Relaxed structures from a DFT study of interstitial H in amorphous In-Ga-Zn oxide (In:Ga:Zn = 4:1:1)

They can include metastable forms and reference structures, such as a clean host or a free molecule. Learned potentials proposed many of the starting structures, and made any amorphous part.

A periodic cell (Ga12HIn48O102Zn12, charge +1), relaxed in r2SCAN:
175
Lattice="13.0452 0 0 0 13.0452 0 0 0 13.0452" pbc="T T T"
O 3.297 8.41 0.117
O 9.892 5.434 0.346
Ga 2.595 12.671 0.33
O 9.599 2.453 0.357
O 5.383 6.005 0.431
O 7.632 8.04 0.524
O 0.854 9.668 0.544
In 12.651 11.506 0.532
O 7.021 3.442 0.624
O 12.376 4.277 0.601
O 0.329 6.845 0.568
In 6.582 12.132 0.724
O 6.031 9.992 0.762
O 8.545 11.156 0.753
O 2.559 1.423 0.88
O 10.912 8.216 1.081
Zn 10.623 0.987 1.29
In 4.076 10.136 1.309
O 2.287 4.447 1.391
In 4.368 4.391 1.433
O 12.617 1.628 1.456
In 8.782 4.135 1.611
In 11.511 6.183 1.557
O 4.536 12.244 1.578
O 7.498 0.787 1.699
In 1.76 7.994 1.657
Zn 6.488 6.85 1.831
O 1.629 12.121 1.907
In 7.96 9.608 2.002
Ga 12.368 3.33 2.246
Ga 6.482 2.099 2.538
O 12.106 10.972 2.515
O 4.757 2.697 2.599
In 1.369 1.057 2.667
O 10.6 3.638 2.687
O 7.91 5.734 2.695
O 2.905 9.499 2.882
O 12.865 5.261 3.024
O 2.391 6.606 3.049
In 11.303 9.019 3.032
Zn 1.085 10.653 3.038
O 10.136 0.592 3.11
Ga 1.641 4.834 3.094
O 5.238 5.487 3.16
O 6.856 8.248 3.226
O 7 11.229 3.182
O 0.35 8.557 3.284
O 7.723 3.259 3.379
O 10.73 6.895 3.439
O 0.747 2.946 3.46
In 4.545 12.769 3.529
O 9.307 9.267 3.614
In 8.23 12.873 3.689
H 0.765 7.916 3.892
O 6.18 0.866 4.04
Ga 6.701 4.758 4.118
In 8.701 7.111 4.086
In 11.404 12.22 4.157
O 0.118 0.254 4.262
O 2.974 0.882 4.28
In 9.709 2.83 4.365
In 3.881 6.388 4.486
In 6.141 9.721 4.521
Zn 3.903 2.838 4.57
O 2.738 4.478 4.567
O 4.439 11.036 4.683
In 11.886 5.737 4.817
Ga 3.128 9.57 4.896
O 11.599 10.138 5.048
O 1.553 10.779 4.996
O 4.624 8.271 5.103
Zn 13.025 2.365 5.215
O 9.548 11.987 5.219
O 8.454 1.392 5.294
O 5.74 3.563 5.348
O 7.187 6.098 5.311
O 10.156 4.693 5.357
In 1.632 12.799 5.632
O 11.164 2.096 5.681
O 2.072 8.176 5.677
In 9.557 9.928 5.705
O 12.203 7.455 5.944
In 6.546 1.638 6.021
In 0.255 9.244 5.969
O 0.007 4.377 6.085
O 9.165 7.816 6.077
O 7.433 10.066 6.116
Zn 4.433 11.746 6.648
O 6.057 12.672 6.623
O 0.916 1.432 6.673
O 3.476 2.881 6.682
In 2.018 4.446 6.696
O 3.837 5.769 6.7
In 9.798 0.809 6.821
O 3.714 9.962 6.96
In 11.013 3.833 7.12
In 7.44 7.063 7.125
O 11.621 12.852 7.219
In 3.714 7.828 7.258
Ga 7.319 11.499 7.262
In 5.185 4.174 7.417
In 10.79 7.511 7.443
O 2.818 12.559 7.415
Zn 2.729 1.544 7.834
O 9.391 2.674 7.816
O 6.576 2.588 7.86
O 10.198 9.578 7.949
O 0.167 10.25 7.872
O 8.612 12.594 7.959
Ga 12.753 1.049 8.128
O 10.233 5.588 8.12
O 5.654 7.775 8.233
O 6.927 5.327 8.379
O 12.155 2.758 8.495
In 2.482 10.543 8.502
In 11.355 11.327 8.627
O 2.323 8.173 8.798
O 1.876 4.663 8.874
O 12.391 7.299 8.868
O 7.237 10.505 8.894
O 8.222 7.733 9.004
In 8.428 3.928 9.12
O 1.366 1.446 9.228
O 4.365 2.982 9.26
Zn 0.19 9.017 9.334
Zn 5.588 9.46 9.284
Ga 8.805 9.465 9.444
Ga 5.93 2.038 9.517
O 6.015 0.244 9.642
In 1.293 6.546 9.752
Ga 6.622 6.757 9.815
O 4.184 10.636 9.763
O 12.252 12.932 9.76
In 0.381 3.275 10.019
In 11.109 5.931 10.002
O 9.736 11.115 10.037
In 7.901 12.377 9.995
O 1.394 10.89 10.229
O 9.97 4.253 10.531
O 5.116 5.688 10.516
In 1.286 12.927 10.546
In 3.412 4.177 10.627
O 7.125 2.973 10.662
O 12.904 5.197 10.837
O 0.773 8.268 11.023
O 5.837 8.325 11.02
In 4.824 12.18 11.027
Zn 11.04 0.629 11.226
O 7.708 5.997 11.188
O 8.999 0.534 11.267
O 3.237 0.423 11.443
O 2.575 5.997 11.448
O 10.8 7.41 11.353
O 8.596 9.221 11.38
O 12.185 2.205 11.512
O 6.686 11.269 11.599
O 1.712 3.259 11.674
In 2.076 9.694 11.83
In 6.377 4.592 11.988
In 4.358 7.071 11.97
O 11.754 10.335 12.021
Ga 6.882 9.399 12.184
In 9.817 11.001 12.186
In 10.866 3.679 12.275
O 4.493 3.601 12.416
In 9.045 7.167 12.356
O 5.862 0.718 12.514
In 7.775 1.731 12.511
In 12.274 8.399 12.5
O 0.842 12.848 12.537
O 3.379 11.125 12.612
Zn 4.143 1.74 12.702
In 1.116 5.058 12.748
Zn 0.691 1.868 12.841
O 10.975 12.698 12.98

A periodic cell (Ga12HIn48O102Zn12, charge +1), relaxed in HSE06:
175
Lattice="13.0452 0 0 0 13.0452 0 0 0 13.0452" pbc="T T T"
O 3.292 8.412 0.11
O 9.6 2.453 0.348
Ga 2.568 12.665 0.31
O 9.896 5.432 0.373
O 5.382 6.009 0.444
O 7.656 8.053 0.528
O 0.848 9.659 0.548
In 12.637 11.496 0.527
O 7.054 3.462 0.593
O 12.374 4.275 0.607
O 0.344 6.833 0.57
O 8.523 11.133 0.722
In 6.583 12.135 0.721
O 6.03 9.992 0.759
O 2.545 1.405 0.88
O 10.951 8.195 1.097
Zn 10.613 0.977 1.28
In 4.078 10.138 1.294
In 4.373 4.4 1.437
O 2.297 4.457 1.393
O 12.609 1.628 1.45
In 8.782 4.13 1.619
In 11.522 6.179 1.565
O 4.553 12.226 1.59
O 7.486 0.781 1.721
In 1.765 7.989 1.654
Zn 6.51 6.853 1.833
O 1.607 12.121 1.889
In 7.958 9.614 2.009
Ga 12.353 3.321 2.251
O 12.095 10.953 2.501
Ga 6.481 2.083 2.574
O 4.771 2.711 2.59
In 1.344 1.044 2.658
O 10.581 3.595 2.7
O 7.915 5.73 2.708
O 2.913 9.497 2.86
O 12.854 5.244 3.034
O 2.383 6.603 3.045
In 11.311 9.004 3.032
Zn 1.083 10.637 3.015
O 10.129 0.519 3.082
Ga 1.633 4.833 3.089
O 5.229 5.489 3.176
O 6.867 8.255 3.236
O 7.025 11.216 3.197
O 0.355 8.55 3.271
O 7.713 3.267 3.388
O 10.734 6.884 3.45
O 0.732 2.928 3.457
In 4.531 12.76 3.527
O 9.318 9.249 3.601
In 8.238 12.86 3.692
H 0.782 7.94 3.896
O 6.158 0.853 4.055
Ga 6.69 4.765 4.126
In 8.708 7.108 4.092
In 11.391 12.193 4.131
O 0.098 0.23 4.248
O 2.956 0.86 4.263
In 9.689 2.873 4.403
In 3.864 6.39 4.478
In 6.142 9.717 4.522
Zn 3.895 2.856 4.57
O 2.721 4.486 4.567
O 4.444 11.026 4.671
In 11.9 5.747 4.828
Ga 3.123 9.564 4.884
O 11.595 10.123 5.041
O 1.549 10.769 4.977
O 4.612 8.266 5.086
Zn 13.012 2.364 5.223
O 9.553 11.973 5.216
O 8.453 1.394 5.286
O 7.214 6.087 5.322
O 5.729 3.554 5.353
O 10.183 4.705 5.378
In 1.612 12.779 5.601
O 11.144 2.113 5.69
O 2.059 8.184 5.669
In 9.551 9.92 5.685
In 6.544 1.625 6.019
O 12.205 7.46 5.954
In 0.252 9.252 5.97
O 0.02 4.385 6.092
O 9.162 7.822 6.087
O 7.436 10.086 6.102
Zn 4.427 11.738 6.633
O 6.049 12.671 6.637
O 0.883 1.383 6.667
O 3.445 2.891 6.694
In 2.02 4.468 6.706
O 3.834 5.772 6.692
In 9.783 0.835 6.832
O 3.702 9.949 6.946
In 11.025 3.844 7.136
In 7.446 7.046 7.136
In 3.713 7.828 7.25
Ga 7.326 11.509 7.257
O 11.575 12.871 7.254
In 5.176 4.164 7.417
In 10.798 7.52 7.446
O 2.798 12.54 7.374
Zn 2.671 1.514 7.778
O 6.56 2.582 7.833
O 9.394 2.706 7.827
O 0.157 10.254 7.867
O 10.2 9.574 7.963
O 8.594 12.624 7.959
Ga 12.737 1.043 8.145
O 10.263 5.604 8.134
O 5.648 7.772 8.222
O 6.938 5.325 8.391
O 12.172 2.765 8.496
In 2.506 10.547 8.495
In 11.346 11.327 8.623
O 2.322 8.164 8.788
O 1.876 4.678 8.877
O 12.398 7.296 8.873
O 7.253 10.519 8.887
O 8.198 7.745 9.003
In 8.451 3.956 9.142
O 1.362 1.437 9.23
O 4.417 3.063 9.271
Zn 0.227 8.999 9.309
Zn 5.608 9.46 9.284
Ga 8.802 9.473 9.439
Ga 5.951 2.071 9.508
O 6.029 0.283 9.673
O 4.227 10.693 9.699
In 1.306 6.545 9.767
Ga 6.623 6.765 9.823
O 12.265 12.916 9.759
In 0.392 3.279 10.02
In 11.136 5.942 10.011
O 9.738 11.129 10.038
In 7.902 12.391 9.992
O 1.44 10.888 10.22
O 9.986 4.284 10.547
O 5.124 5.71 10.542
In 1.291 12.916 10.537
In 3.42 4.19 10.644
O 7.144 2.999 10.653
O 12.922 5.199 10.832
O 0.776 8.273 11.026
O 5.836 8.338 11.031
In 4.831 12.194 11.013
Zn 11.039 0.629 11.224
O 7.704 6.008 11.201
O 8.986 0.557 11.255
O 10.803 7.386 11.383
O 8.6 9.225 11.371
O 3.239 0.406 11.454
O 12.179 2.22 11.505
O 2.585 5.997 11.457
O 6.676 11.278 11.591
O 1.715 3.268 11.667
In 2.053 9.697 11.849
In 6.378 4.6 11.987
In 4.368 7.077 11.986
O 11.74 10.309 12.051
Ga 6.894 9.414 12.186
In 9.816 10.986 12.179
In 10.863 3.682 12.285
O 4.5 3.602 12.425
In 9.044 7.153 12.361
O 5.878 0.725 12.532
In 7.774 1.746 12.502
In 12.28 8.382 12.505
O 0.825 12.834 12.517
O 3.364 11.119 12.615
Zn 4.149 1.735 12.722
Zn 0.676 1.862 12.835
In 1.119 5.053 12.751
O 10.968 12.682 12.965

A periodic cell (Ga12HIn48O102Zn12, charge +1), relaxed in r2SCAN:
175
Lattice="13.0452 0 0 0 13.0452 0 0 0 13.0452" pbc="T T T"
O 3.288 8.404 0.142
O 9.587 2.449 0.321
O 9.884 5.431 0.328
O 5.382 5.985 0.43
In 12.583 11.46 0.441
Ga 2.522 12.681 0.37
O 7.643 8.005 0.532
O 0.859 9.706 0.47
O 7.003 3.441 0.606
O 12.369 4.288 0.579
O 0.344 6.867 0.604
O 8.544 11.149 0.736
In 6.579 12.108 0.743
O 6.06 9.953 0.76
O 2.546 1.432 0.881
O 10.933 8.249 1.038
Zn 10.628 0.976 1.256
In 4.109 10.104 1.301
O 2.298 4.448 1.411
In 4.375 4.369 1.432
O 12.602 1.64 1.469
In 11.498 6.201 1.545
In 8.781 4.114 1.584
O 7.484 0.787 1.684
O 4.619 12.184 1.673
Zn 6.517 6.831 1.828
In 1.646 8.07 1.824
In 7.993 9.591 1.99
O 1.718 12.152 2.009
Ga 12.375 3.357 2.239
O 11.975 11.136 2.43
Ga 6.468 2.08 2.557
O 4.755 2.696 2.616
In 1.375 1.082 2.693
O 10.605 3.669 2.653
O 7.958 5.727 2.7
O 3.004 9.454 2.871
O 12.879 5.261 2.999
In 11.361 9.089 2.966
Zn 0.961 10.739 3.028
O 10.111 0.683 3.103
Ga 1.657 4.848 3.114
O 2.42 6.607 3.084
O 5.301 5.479 3.15
O 6.91 8.232 3.239
O 7.041 11.211 3.198
O 7.74 3.24 3.346
O 10.785 6.935 3.429
O 0.358 8.858 3.365
O 0.756 2.964 3.461
O 9.361 9.283 3.586
In 4.538 12.726 3.599
In 8.225 12.893 3.691
O 6.181 0.852 4.054
Ga 6.781 4.762 4.099
In 8.761 7.122 4.076
In 11.398 12.31 4.148
O 0.135 0.298 4.299
O 3.016 0.913 4.328
In 9.743 2.813 4.322
In 3.939 6.359 4.457
In 6.212 9.717 4.532
Zn 3.922 2.822 4.575
O 2.769 4.458 4.577
Ga 3.146 9.591 4.731
In 11.939 5.773 4.802
O 4.471 10.998 4.817
O 11.602 10.247 5.041
O 1.654 10.883 4.961
O 4.679 8.284 5.078
Zn 13.039 2.403 5.231
O 9.548 12.042 5.215
O 8.455 1.423 5.294
O 5.804 3.559 5.324
O 10.197 4.7 5.303
O 7.263 6.077 5.336
O 11.172 2.103 5.684
In 0.308 9.264 5.695
In 9.592 9.965 5.665
In 1.666 12.863 5.681
O 2.253 8.424 5.894
In 6.561 1.632 6.043
O 12.368 7.438 5.971
O 0.038 4.394 6.078
O 9.273 7.832 6.054
O 7.498 10.072 6.117
O 6.101 12.675 6.614
O 0.974 1.506 6.695
O 3.549 2.93 6.748
In 2.043 4.431 6.707
O 3.902 5.806 6.653
Zn 4.474 11.746 6.728
In 9.796 0.804 6.806
In 10.976 3.861 7.096
In 7.686 6.928 7.182
In 4.031 7.886 7.154
O 11.647 12.872 7.196
In 5.273 4.242 7.303
Ga 7.338 11.485 7.271
In 10.927 7.611 7.413
O 4.207 9.985 7.537
O 2.841 12.53 7.48
H 1.725 7.942 7.736
O 9.338 2.682 7.764
O 0.296 10.175 7.8
O 6.451 2.555 7.918
O 10.223 9.63 7.928
O 10.294 5.68 8.02
O 8.626 12.584 7.979
Ga 12.759 1.086 8.094
Zn 2.837 1.638 8.05
O 5.813 7.705 8.27
O 6.966 5.256 8.382
O 12.105 2.774 8.475
O 2.285 7.913 8.535
In 2.435 10.59 8.497
In 11.313 11.365 8.605
O 1.847 4.646 8.889
O 7.177 10.475 8.895
O 12.376 7.409 8.952
O 8.351 7.685 9.045
O 1.289 1.431 9.248
In 8.332 3.759 9.168
Zn 5.452 9.511 9.26
O 4.117 2.644 9.412
Ga 8.777 9.457 9.435
Ga 5.787 1.923 9.549
Zn 0.053 9.187 9.468
O 5.904 0.115 9.621
In 1.173 6.496 9.801
Ga 6.6 6.752 9.822
O 12.172 12.938 9.76
In 0.314 3.267 10.03
In 11 5.958 9.958
O 9.672 11.106 10.033
In 7.835 12.348 10.011
O 3.897 10.341 10.173
O 1.255 10.88 10.217
O 9.908 4.24 10.486
O 5.073 5.638 10.492
In 3.368 4.146 10.614
In 1.185 12.918 10.574
O 6.995 2.9 10.662
O 12.795 5.183 10.827
O 0.882 8.273 10.983
O 5.821 8.271 11.014
In 4.747 12.107 11.101
O 8.921 0.601 11.193
Zn 10.944 0.645 11.193
O 7.674 5.976 11.187
O 3.159 0.383 11.425
O 2.54 5.978 11.436
O 10.822 7.384 11.383
O 8.57 9.19 11.379
O 12.128 2.194 11.507
O 6.644 11.227 11.593
O 1.647 3.269 11.689
In 2.224 9.709 11.759
O 11.739 10.286 11.89
In 6.334 4.574 11.978
In 4.325 7.047 11.994
In 10.846 3.708 12.246
Ga 6.854 9.357 12.173
In 9.798 10.928 12.164
In 9.038 7.154 12.338
O 4.451 3.584 12.415
O 5.814 0.673 12.506
In 7.73 1.712 12.53
In 12.347 8.387 12.476
Zn 4.093 1.715 12.649
O 0.787 12.858 12.583
O 3.366 11.182 12.715
In 1.122 5.069 12.789
Zn 0.643 1.89 12.851
O 10.911 12.675 12.919

A periodic cell (Ga12HIn48O102Zn12, charge +1), relaxed in HSE06:
175
Lattice="13.0452 0 0 0 13.0452 0 0 0 13.0452" pbc="T T T"
O 3.282 8.421 0.087
O 9.572 2.459 0.317
O 9.874 5.434 0.349
Ga 2.45 12.691 0.301
O 5.356 5.987 0.436
O 0.859 9.699 0.44
In 12.579 11.454 0.473
O 7.013 3.467 0.582
O 12.355 4.302 0.571
O 0.35 6.861 0.579
O 7.649 7.985 0.561
O 6.057 9.925 0.789
O 8.504 11.131 0.757
In 6.563 12.101 0.752
O 2.515 1.414 0.881
O 10.987 8.247 1.056
Zn 10.615 0.993 1.272
In 4.1 10.105 1.256
O 2.287 4.414 1.392
In 4.361 4.391 1.443
O 12.588 1.655 1.462
In 11.506 6.21 1.533
In 8.771 4.117 1.59
O 7.457 0.785 1.697
O 4.637 12.15 1.687
In 1.652 8.082 1.778
Zn 6.518 6.828 1.852
O 1.634 12.148 1.936
In 8.002 9.573 2.011
Ga 12.369 3.366 2.233
O 11.971 11.107 2.444
Ga 6.466 2.074 2.598
O 4.769 2.725 2.618
O 10.595 3.645 2.647
In 1.345 1.067 2.677
O 7.957 5.718 2.72
O 3.032 9.453 2.832
O 12.878 5.254 2.994
O 2.45 6.593 2.973
In 11.394 9.066 2.977
Zn 0.989 10.736 3.039
O 10.116 0.656 3.118
Ga 1.656 4.852 3.084
O 5.285 5.512 3.177
O 7.097 11.199 3.228
O 7.74 3.244 3.349
O 6.971 8.229 3.277
O 0.387 8.844 3.342
O 10.79 6.913 3.427
O 0.74 2.946 3.454
O 9.404 9.276 3.583
In 4.537 12.726 3.586
In 8.248 12.881 3.697
O 6.174 0.836 4.076
Ga 6.774 4.785 4.098
In 8.786 7.112 4.092
In 11.416 12.277 4.146
O 0.157 0.234 4.286
O 3.013 0.899 4.292
In 9.745 2.83 4.322
In 3.881 6.433 4.436
Zn 3.903 2.859 4.567
O 2.747 4.498 4.561
In 6.281 9.725 4.561
Ga 3.228 9.582 4.684
In 11.953 5.764 4.801
O 4.535 11.011 4.806
O 1.734 10.853 4.941
O 4.774 8.302 5.063
O 11.662 10.21 5.071
O 9.587 12.039 5.221
O 8.455 1.427 5.287
Zn 0.019 2.439 5.252
O 5.817 3.548 5.307
O 10.222 4.695 5.303
O 7.332 6.053 5.358
In 0.419 9.177 5.647
In 9.646 9.958 5.637
O 11.177 2.131 5.679
O 2.361 8.271 5.697
In 1.7 12.839 5.652
In 6.564 1.633 6.037
O 12.369 7.426 5.952
O 0.07 4.406 6.078
O 9.299 7.853 6.083
O 7.575 10.094 6.131
O 3.94 5.8 6.612
O 0.976 1.458 6.674
O 3.536 2.966 6.749
In 2.067 4.487 6.715
Zn 4.573 11.738 6.712
O 6.216 12.677 6.688
In 9.805 0.862 6.774
In 10.965 3.887 7.104
In 4.034 7.873 7.121
In 5.296 4.261 7.249
In 7.706 6.925 7.196
O 11.623 12.895 7.212
Ga 7.443 11.475 7.315
In 10.964 7.653 7.413
O 2.924 12.562 7.422
O 4.255 9.969 7.514
O 0.726 9.885 7.673
O 9.322 2.707 7.77
O 6.398 2.551 7.897
H 1.73 8.15 7.935
Zn 2.82 1.639 8.041
O 10.34 5.717 8.015
O 10.221 9.666 8.045
O 8.816 12.512 8.034
Ga 12.746 1.1 8.059
O 5.811 7.688 8.259
O 12.111 2.79 8.445
O 6.972 5.243 8.372
O 2.393 7.753 8.526
In 2.522 10.672 8.47
In 10.86 11.613 8.665
O 1.837 4.634 8.891
O 7.183 10.486 8.92
O 12.364 7.467 8.964
O 8.323 7.67 9.063
O 1.232 1.39 9.234
In 8.327 3.769 9.195
Zn 5.441 9.498 9.244
Zn 0.07 9.263 9.399
Ga 5.761 1.936 9.54
O 4.066 2.587 9.455
Ga 8.739 9.422 9.498
O 5.888 0.126 9.65
In 1.177 6.508 9.789
Ga 6.571 6.74 9.815
O 12.041 12.949 9.79
In 0.289 3.274 10.018
In 11.012 5.99 9.954
O 3.894 10.39 10.149
In 7.75 12.331 10.123
O 1.234 10.894 10.151
O 9.525 11.105 10.19
O 9.9 4.284 10.488
O 5.05 5.628 10.49
O 6.966 2.916 10.643
In 3.344 4.137 10.604
In 1.062 12.897 10.552
O 12.796 5.2 10.786
O 0.875 8.302 10.944
O 5.792 8.265 11.019
In 4.699 12.132 11.116
O 8.856 0.645 11.2
O 7.631 5.969 11.194
Zn 10.887 0.669 11.265
O 3.09 0.366 11.445
O 2.526 5.965 11.432
O 10.8 7.361 11.417
O 8.534 9.145 11.422
O 12.088 2.229 11.502
O 6.575 11.213 11.631
O 1.614 3.274 11.668
In 2.202 9.721 11.723
O 11.716 10.282 11.949
In 6.297 4.572 11.975
In 4.303 7.03 11.986
Ga 6.822 9.329 12.202
In 10.816 3.73 12.251
In 9.001 7.117 12.332
In 9.797 10.88 12.259
O 4.426 3.589 12.419
O 5.795 0.67 12.52
In 12.352 8.379 12.453
O 0.711 12.868 12.55
In 7.695 1.731 12.553
Zn 4.06 1.72 12.658
O 3.329 11.184 12.704
Zn 0.608 1.907 12.838
In 1.116 5.064 12.779
O 10.878 12.659 12.961

A periodic cell (Ga12HIn48O102Zn12, charge +1), relaxed in r2SCAN:
175
Lattice="13.0452 0 0 0 13.0452 0 0 0 13.0452" pbc="T T T"
O 3.237 8.409 0.137
O 9.917 5.445 0.337
O 9.595 2.483 0.371
Ga 2.614 12.654 0.359
O 5.37 6.023 0.454
O 7.644 8.052 0.509
O 0.805 9.73 0.487
In 12.617 11.546 0.503
O 7.006 3.497 0.623
O 12.414 4.29 0.62
O 0.333 6.895 0.587
O 8.547 11.185 0.73
In 6.582 12.142 0.727
O 6.045 9.999 0.752
O 2.577 1.42 0.895
O 10.889 8.226 1.031
Zn 10.598 0.98 1.291
In 4.084 10.105 1.286
In 4.499 4.297 1.408
O 2.396 4.515 1.42
O 12.623 1.616 1.463
In 8.787 4.158 1.609
In 11.53 6.205 1.556
O 4.529 12.239 1.572
O 7.509 0.8 1.71
Zn 6.51 6.874 1.823
In 1.564 8.179 1.781
O 1.65 12.11 1.939
In 8.003 9.621 1.979
Ga 12.36 3.309 2.227
H 3.224 6.38 2.158
O 11.987 11.116 2.465
Ga 6.507 2.072 2.608
O 4.778 2.665 2.648
In 1.379 1.037 2.675
O 10.632 3.706 2.695
O 7.913 5.745 2.696
O 2.632 6.672 2.864
O 2.964 9.506 2.892
O 12.973 5.345 3.026
In 11.333 9.084 2.969
O 10.13 0.687 3.135
Ga 1.653 4.705 3.107
Zn 1.007 10.706 3.084
O 5.224 5.486 3.191
O 6.904 8.26 3.207
O 7.039 11.24 3.155
O 0.76 2.954 3.442
O 7.739 3.272 3.383
O 10.757 6.907 3.417
O 0.318 8.791 3.364
In 4.531 12.772 3.524
O 9.345 9.282 3.595
In 8.242 12.883 3.704
O 6.189 0.839 4.072
Ga 6.716 4.773 4.125
In 8.734 7.129 4.073
In 11.398 12.268 4.176
O 0.137 0.268 4.276
O 2.975 0.896 4.292
In 9.739 2.821 4.35
In 6.204 9.745 4.502
Zn 3.926 2.857 4.615
O 2.753 4.563 4.577
In 3.939 6.421 4.596
O 4.494 11.048 4.688
In 11.924 5.75 4.788
Ga 3.202 9.565 4.874
O 1.629 10.774 5.011
O 4.738 8.294 5.119
O 11.615 10.196 5.056
Zn 0.002 2.368 5.242
O 9.549 12.014 5.223
O 8.464 1.415 5.305
O 10.201 4.692 5.341
O 7.21 6.112 5.312
O 5.759 3.566 5.365
O 2.23 8.061 5.608
O 11.185 2.093 5.681
In 0.325 9.113 5.683
In 9.606 9.939 5.694
In 1.64 12.784 5.65
O 12.23 7.409 5.972
In 6.566 1.632 6.053
O 0.042 4.361 6.067
O 9.192 7.827 6.066
O 7.485 10.085 6.105
O 6.059 12.678 6.642
O 0.93 1.423 6.689
O 3.473 2.903 6.679
In 2.025 4.472 6.734
Zn 4.447 11.738 6.654
In 9.814 0.818 6.831
O 3.867 5.768 6.75
O 3.707 9.961 6.947
In 11.03 3.846 7.112
In 7.465 7.081 7.122
O 11.634 12.858 7.231
In 3.735 7.846 7.295
Ga 7.337 11.509 7.253
In 5.213 4.184 7.441
In 10.809 7.513 7.445
O 2.839 12.575 7.42
Zn 2.731 1.553 7.833
O 9.416 2.685 7.818
O 0.224 10.196 7.768
O 6.6 2.601 7.88
O 10.233 9.57 7.959
O 8.583 12.647 7.953
Ga 12.76 1.061 8.144
O 10.213 5.588 8.117
O 5.672 7.793 8.244
O 6.937 5.346 8.384
O 12.178 2.782 8.498
In 2.441 10.568 8.457
In 11.442 11.291 8.614
O 12.415 7.224 8.848
O 2.319 8.148 8.805
O 1.885 4.659 8.903
O 7.249 10.52 8.884
O 8.231 7.757 8.996
In 8.444 3.944 9.108
O 1.383 1.469 9.246
Zn 0.24 8.947 9.203
O 4.382 3.01 9.26
Zn 5.595 9.49 9.281
Ga 8.829 9.488 9.432
Ga 5.939 2.054 9.534
O 6.007 0.263 9.652
O 4.167 10.648 9.723
In 1.293 6.532 9.784
Ga 6.627 6.792 9.815
O 12.274 12.943 9.759
In 0.392 3.281 10.046
In 11.112 5.915 9.996
O 9.752 11.15 9.999
In 7.901 12.4 9.98
O 1.394 10.912 10.21
O 9.974 4.247 10.539
O 5.118 5.719 10.532
In 3.421 4.191 10.636
In 1.306 12.938 10.556
O 7.138 2.996 10.666
O 12.9 5.196 10.88
O 0.748 8.289 10.98
O 5.83 8.348 11.023
In 4.816 12.167 11.009
Zn 11.032 0.656 11.192
O 7.724 6.035 11.182
O 8.989 0.563 11.258
O 10.794 7.432 11.3
O 3.252 0.428 11.438
O 8.604 9.251 11.367
O 12.191 2.216 11.524
O 2.583 6.004 11.466
O 6.682 11.282 11.583
O 1.725 3.28 11.711
In 2.065 9.694 11.803
In 6.399 4.628 11.962
In 4.349 7.104 11.992
O 11.726 10.37 11.997
In 9.801 11.046 12.149
Ga 6.891 9.418 12.172
In 10.883 3.698 12.285
O 4.525 3.586 12.395
In 9.073 7.197 12.355
In 12.254 8.429 12.448
O 5.878 0.731 12.525
In 7.77 1.758 12.518
O 3.379 11.121 12.599
O 0.864 12.864 12.553
Zn 4.147 1.726 12.677
Zn 0.707 1.869 12.846
In 1.147 5.096 12.787
O 10.958 12.748 12.947
